Relaxed surfaces of SiS2 (I-42d)

Miller indices refer to the conventional cell with roughly a = 5.5 Å, c = 8.8 Å. A slab's termination, or an adsorbate's site, needn't be the most stable one. Unless it was free, the lattice is the bulk crystal's, which may come from another functional.

A (112) slab (20 S and 10 Si atoms), relaxed in r2SCAN with the first 12 atoms held:
30
Lattice="5.8598 0 0 0 7.853 0 0 0 28.1051" pbc="T T F"
S 3.104 2.09 12.501
S 0.174 7.726 12.501
S 0.005 4.053 12.689
S 2.934 5.763 12.689
Si 3.827 3.926 13.324
Si 0.897 5.89 13.324
S 3.403 3.8 15.416
S 0.473 6.016 15.416
S 3.233 0.127 15.604
S 0.303 1.837 15.604
Si 1.196 0 16.239
Si 4.125 1.963 16.239
S 5.388 4.013 6.789
S 2.48 5.821 7.071
Si 3.147 3.566 7.281
Si 0.634 5.377 7.822
S 2.898 3.805 9.521
S 5.553 6.137 9.515
S 2.629 0.14 9.755
S 5.549 1.834 9.765
Si 0.616 0.034 10.415
Si 3.5 1.997 10.408
S 3.594 5.745 17.922
S 3.774 2.16 18.345
S 0.824 7.675 18.364
S 0.665 4.012 18.653
Si 4.415 4.128 18.981
Si 1.75 5.845 18.978
S 3.562 4.224 20.983
S 2.429 5.981 21.014

A (310) slab (48 S and 24 Si atoms), relaxed in r2SCAN with the first 30 atoms held:
72
Lattice="9.7983 0 0 -2.0745 15.5905 0 0 0 24.2559" pbc="T T F"
S -0.581 6.356 10.315
S 3.281 14.151 10.315
Si 1.752 1.559 10.372
S 6.982 2.609 10.429
Si 5.614 9.354 10.372
S 1.045 10.404 10.429
S 3.758 1.779 11.08
S 7.62 9.574 11.08
Si 0.357 4.677 11.25
Si 4.219 12.472 11.25
S 5.79 5.626 11.42
S -0.146 13.422 11.42
S 0.635 0.899 12.071
Si 6.83 3.898 12.128
S 4.497 8.694 12.071
Si 0.894 11.693 12.128
S 2.261 4.947 12.185
S 6.123 12.743 12.185
S 8.836 4.118 12.836
S 2.899 11.913 12.836
Si 5.435 7.016 13.006
Si -0.501 14.811 13.006
S 7.006 0.17 13.176
S 1.07 7.965 13.176
S 5.713 3.238 13.827
S -0.223 11.033 13.827
Si 2.11 6.236 13.884
S 7.339 7.286 13.941
Si 5.972 14.031 13.884
S 1.403 15.081 13.941
S 5.921 14.294 7.173
S 2.081 6.369 7.272
S 1.093 12.899 7.356
S 5.661 0.861 7.972
S -0.259 8.64 7.96
Si -0.738 12.969 8.017
S 4.12 3.588 8.055
S 5.188 5.351 8.247
S 7.761 11.355 8.344
S 1.677 0.525 8.491
Si 3.756 6.896 8.55
S 5.483 8.262 8.483
Si 7.646 14.783 8.454
Si 0.902 7.13 8.921
Si 4.748 14.928 8.897
Si 5.082 2.271 9.462
Si -0.84 10.006 9.476
S 0.707 3.31 9.685
S 4.549 11.09 9.679
S 2.554 7.579 10.149
S 6.441 15.311 10.107
S 6.419 10.513 14.11
S 2.469 2.714 14.154
S 4.131 6.473 14.576
S -1.796 14.23 14.573
Si 6.548 1.499 14.775
Si 0.651 9.314 14.798
Si 7.068 8.92 15.334
Si 3.194 1.143 15.363
Si 5.146 11.051 15.705
Si 1.33 3.356 15.817
S 1.325 5.553 15.768
S 5.184 13.261 15.769
S 8.352 1.37 15.899
S 3.048 11.262 16.006
S 2.277 9.351 16.213
S 5.115 1.13 16.291
Si 8.832 3.379 16.27
S -0.829 8.925 16.288
S 7.66 4.778 16.945
S 5.746 9.406 16.984
S 1.985 1.675 17.09

A (101) slab (24 S and 12 Si atoms), relaxed in r2SCAN:
36
Lattice="5.5529 0 0 0 10.3206 0 0 0 27.762" pbc="T T F"
S 1.083 6.967 6.765
S 4.163 8.913 8.152
S 1.517 3.892 8.258
Si 0.114 7.336 8.437
S 1.572 0.501 9.102
Si 2.503 2.317 9.2
S 4.305 5.761 9.264
Si 5.533 4.19 9.771
Si 2.817 9.082 9.757
S 4.384 2.336 10.044
S 1.306 7.706 10.259
S 1.202 4.177 11.536
S 3.996 9.392 11.526
S 1.402 0.756 12.861
S 4.171 5.912 12.866
Si 0.001 4.353 13.317
Si 2.795 9.496 13.274
S 4.344 2.682 13.881
S 1.586 7.842 13.881
Si 0.001 1.011 14.445
Si 2.795 6.188 14.488
S 1.402 4.608 14.901
S 4.171 9.772 14.896
S 1.202 1.186 16.226
S 3.996 6.292 16.236
S 1.306 7.978 17.503
S 4.384 3.027 17.718
Si 5.533 1.174 17.991
Si 2.817 6.602 18.005
S 4.305 9.923 18.498
Si 2.503 3.046 18.562
S 1.572 4.862 18.66
Si 0.114 8.348 19.325
S 1.517 1.472 19.504
S 4.163 6.771 19.609
S 1.083 8.717 20.997
